Relaxed structures: Zn0.1875Cd0.8125Se/Hg0.375Cd0.125Mg0.5S0.625Se0.375 on Zn0.125Cd0.875Se(001)

Each layer is strained to the substrate's lattice, and an alloy is one quasirandom cell.

Bulk Hg0.375Cd0.125Mg0.5S0.625Se0.375, strained in its (001) plane (2 Cd, 6 Hg, 8 Mg, 10 S and 6 Se atoms), relaxed in r2SCAN+rVV10:
32
Lattice="8.5659 0 0 0 8.5659 0 0 0 11.1359" pbc="T T T"
Mg 8.507 8.564 0.637
Mg 8.509 4.336 0.686
Mg 4.346 4.369 0.781
Hg 4.306 8.459 0.782
S 6.455 4.397 2.034
Se 2.119 4.317 2.081
S 6.531 8.453 2.09
Se 2.022 8.536 2.161
Hg 6.511 2.15 3.325
Mg 2.056 2.169 3.476
Mg 6.453 6.401 3.472
Mg 2.112 6.398 3.586
S 4.316 6.455 4.716
Se 4.269 2.125 4.782
S 8.528 6.35 4.809
S 0.038 2.188 4.869
Mg 8.506 4.285 6.156
Hg 4.311 4.356 6.232
Cd 8.536 8.535 6.161
Cd 4.332 8.498 6.253
S 6.507 4.306 7.574
Se 2.045 4.378 7.641
S 6.46 8.547 7.637
Se 2.123 8.478 7.708
Hg 6.489 2.166 8.994
Hg 2.075 2.169 9.133
Hg 6.462 6.406 9.068
Mg 2.118 6.4 9.215
S 4.261 6.33 10.441
Se 4.33 2.189 10.544
S 0.038 6.435 10.525
S 8.515 2.172 10.605

A superlattice of the two layers (22 Cd, 8 Hg, 14 Mg, 15 S, 33 Se and 4 Zn atoms), relaxed in r2SCAN:
96
Lattice="8.5659 0 0 0 8.5659 0 0 0 34.6929" pbc="T T T"
Cd 0.003 4.29 0.625
Zn 0.012 8.546 0.629
Cd 4.304 4.361 0.708
Cd 4.308 8.504 0.731
Se 2.014 8.55 2.096
Se 6.587 8.558 2.102
Se 2.121 4.305 2.194
Se 6.469 4.298 2.206
Cd 2.072 2.115 3.678
Cd 6.513 2.113 3.693
Cd 2.057 6.458 3.723
Cd 6.532 6.462 3.721
Se 4.289 2.138 5.123
Se 4.295 6.433 5.134
Se 0.014 2.143 5.364
Se 0.011 6.428 5.401
Zn 0.011 0.015 6.678
Cd 4.293 0.006 6.669
Zn 0.01 4.273 6.688
Cd 4.293 4.283 6.674
Se 2.037 0.003 8.067
Se 6.548 0.003 8.069
Se 2.03 4.283 8.099
Se 6.554 4.283 8.102
Cd 2.07 2.125 9.642
Cd 6.503 2.125 9.647
Cd 2.068 6.444 9.642
Cd 6.506 6.445 9.648
Se 4.284 2.14 11.093
Se 4.284 6.428 11.096
Se 0.006 2.024 11.297
Se 0.007 6.543 11.305
Cd 4.271 4.281 12.645
Zn 0.01 0.006 12.727
Cd 4.273 0.003 12.66
Cd 0.005 4.28 12.701
Se 2.045 0.011 14.134
Se 6.519 0.006 14.105
Se 2.154 4.266 14.227
Se 6.405 4.273 14.201
Cd 6.44 2.11 15.72
Cd 2.112 6.448 15.72
Cd 6.439 6.452 15.694
Cd 2.11 2.112 15.77
Se 4.286 6.362 17.232
Se 8.536 2.14 17.34
Se 4.295 2.168 17.274
Se 8.547 6.433 17.289
Mg 4.331 4.279 18.75
Mg 8.505 4.307 18.725
Mg 8.492 8.548 18.723
Hg 4.282 8.526 18.796
S 6.429 4.385 20.047
Se 2.124 4.3 20.107
S 6.502 8.479 20.144
Se 2.019 8.545 20.22
Hg 6.506 2.173 21.406
Mg 2.048 2.174 21.533
Mg 6.432 6.406 21.485
Mg 2.116 6.388 21.61
Se 4.254 2.124 22.845
S 8.518 6.347 22.825
S 4.309 6.449 22.756
S 0.039 2.196 22.934
Mg 8.487 4.304 24.204
Cd 8.534 8.521 24.21
Hg 4.288 4.361 24.291
Cd 4.325 8.485 24.305
S 6.494 4.304 25.621
Se 2.022 4.393 25.698
S 6.456 8.538 25.694
Se 2.119 8.482 25.773
Hg 6.478 2.166 27.05
Hg 6.467 6.395 27.132
Hg 2.069 2.185 27.196
Mg 2.137 6.407 27.279
S 4.267 6.303 28.514
Se 4.325 2.215 28.612
S 0.047 6.411 28.581
S 8.504 2.162 28.665
Mg 8.486 8.541 29.812
Mg 8.499 4.317 29.886
Mg 4.351 4.37 30.028
Hg 4.305 8.46 29.951
Se 2.093 4.318 31.314
S 6.475 4.409 31.283
Se 2.019 8.534 31.303
S 6.52 8.454 31.261
Hg 6.533 2.132 32.546
Mg 2.058 2.132 32.656
Mg 6.472 6.453 32.689
Mg 2.111 6.44 32.77
S 4.311 6.439 33.907
Se 4.26 2.142 33.961
S 8.553 6.542 34.036
S 0.061 2.017 34.077
